Relaxed crystal structures

NdMo6S8 (R-3), relaxed in r2SCAN:
{"group": "R-3", "cell": {"a": 9.166, "c": 11.486}, "sites": [["Nd", "3a", 0, 0, 0], ["Mo", "18f", 0.016, 0.1743, 0.4038], ["S", "6c", 0, 0, 0.2429], ["S", "18f", 0.0015, 0.3763, 0.2507]]}

KMo6S8 (R-3), relaxed in r2SCAN:
{"group": "R-3", "cell": {"a": 9.356, "c": 11.699}, "sites": [["K", "3a", 0, 0, 0], ["Mo", "18f", 0.009, 0.1679, 0.4042], ["S", "6c", 0, 0, 0.2478], ["S", "18f", 0.0192, 0.3729, 0.2499]]}

HfMo6S8 (R-3), relaxed in r2SCAN:
{"group": "R-3", "cell": {"a": 9.043, "c": 11.028}, "sites": [["Hf", "3a", 0, 0, 0], ["Mo", "18f", 0.0209, 0.1783, 0.3999], ["S", "6c", 0, 0, 0.23], ["S", "18f", -0.0105, 0.381, 0.2525]]}

UMo6S8 (R-3), relaxed in r2SCAN:
{"group": "R-3", "cell": {"a": 9.128, "c": 11.417}, "sites": [["U", "3a", 0, 0, 0], ["Mo", "18f", 0.0172, 0.1753, 0.4034], ["S", "6c", 0, 0, 0.2407], ["S", "18f", -0.0019, 0.3768, 0.2508]]}

NdMo6As2S6 (R-3), relaxed in r2SCAN:
{"group": "R-3", "cell": {"a": 9.052, "c": 12.063}, "sites": [["Nd", "3a", 0, 0, 0], ["Mo", "18f", 0.0151, 0.1745, 0.4065], ["As", "6c", 0, 0, 0.2415], ["S", "18f", -0.0007, 0.3686, 0.2469]]}

NdMo6As2Te6 (R-3), relaxed in r2SCAN:
{"group": "R-3", "cell": {"a": 10.011, "c": 12.43}, "sites": [["Nd", "3a", 0, 0, 0], ["Mo", "18f", 0.0121, 0.1571, 0.4067], ["As", "6c", 0, 0, 0.2428], ["Te", "18f", -0.0059, 0.357, 0.2457]]}

NdMo6Sb2Te6 (R-3), relaxed in r2SCAN:
{"group": "R-3", "cell": {"a": 9.996, "c": 12.987}, "sites": [["Nd", "3a", 0, 0, 0], ["Mo", "18f", 0.0104, 0.1578, 0.4123], ["Sb", "6c", 0, 0, 0.2395], ["Te", "18f", -0.005, 0.3539, 0.2471]]}

ThMo6As2Te6 (R-3), relaxed in r2SCAN:
{"group": "R-3", "cell": {"a": 10.01, "c": 12.312}, "sites": [["Th", "3a", 0, 0, 0], ["Mo", "18f", 0.0129, 0.158, 0.406], ["As", "6c", 0, 0, 0.2406], ["Te", "18f", -0.0084, 0.3587, 0.2459]]}

NiMo6Te8 (P-1), relaxed in r2SCAN:
{"group": "P-1", "cell": {"a": 7.108, "b": 7.16, "c": 7.231, "alpha": 88.69, "beta": 80.49, "gamma": 88.77}, "sites": [["Ni", "1a", 0, 0, 0], ["Mo", "2i", 0.249, 0.5809, 0.4612], ["Mo", "2i", 0.4006, 0.4407, 0.7539], ["Mo", "2i", 0.4547, 0.2477, 0.4287], ["Te", "2i", 0.0984, 0.2462, 0.6533], ["Te", "2i", 0.1897, 0.7623, 0.7954], ["Te", "2i", 0.2809, 0.3833, 0.1434], ["Te", "2i", 0.4033, 0.8929, 0.2589]]}

CuMo6Te8 (P-1), relaxed in r2SCAN:
{"group": "P-1", "cell": {"a": 7.153, "b": 7.229, "c": 7.218, "alpha": 93.58, "beta": 84.26, "gamma": 88.54}, "sites": [["Cu", "1a", 0, 0, 0], ["Mo", "2i", 0.2496, 0.5778, 0.4588], ["Mo", "2i", 0.4114, 0.4523, 0.7515], ["Mo", "2i", 0.4514, 0.2488, 0.4186], ["Te", "2i", 0.108, 0.2621, 0.6285], ["Te", "2i", 0.2084, 0.7781, 0.7967], ["Te", "2i", 0.2718, 0.3707, 0.1263], ["Te", "2i", 0.3911, 0.8774, 0.2716]]}

Mo6Ga2Ge7 (R-3), relaxed in r2SCAN:
{"group": "R-3", "cell": {"a": 7.792, "c": 14.621}, "sites": [["Ge", "3a", 0, 0, 0], ["Ga", "6c", 0, 0, 0.3759], ["Mo", "18f", 0.3402, 0.0182, 0.028], ["Ge", "18f", 0.1921, -0.0254, 0.1938]]}

NdMo6O2S6 (R-3), relaxed in r2SCAN:
{"group": "R-3", "cell": {"a": 9.34, "c": 10.255}, "sites": [["Nd", "3a", 0, 0, 0], ["Mo", "18f", 0.0174, 0.1657, 0.3919], ["O", "6c", 0, 0, 0.2367], ["S", "18f", 0.0059, 0.3837, 0.2516]]}
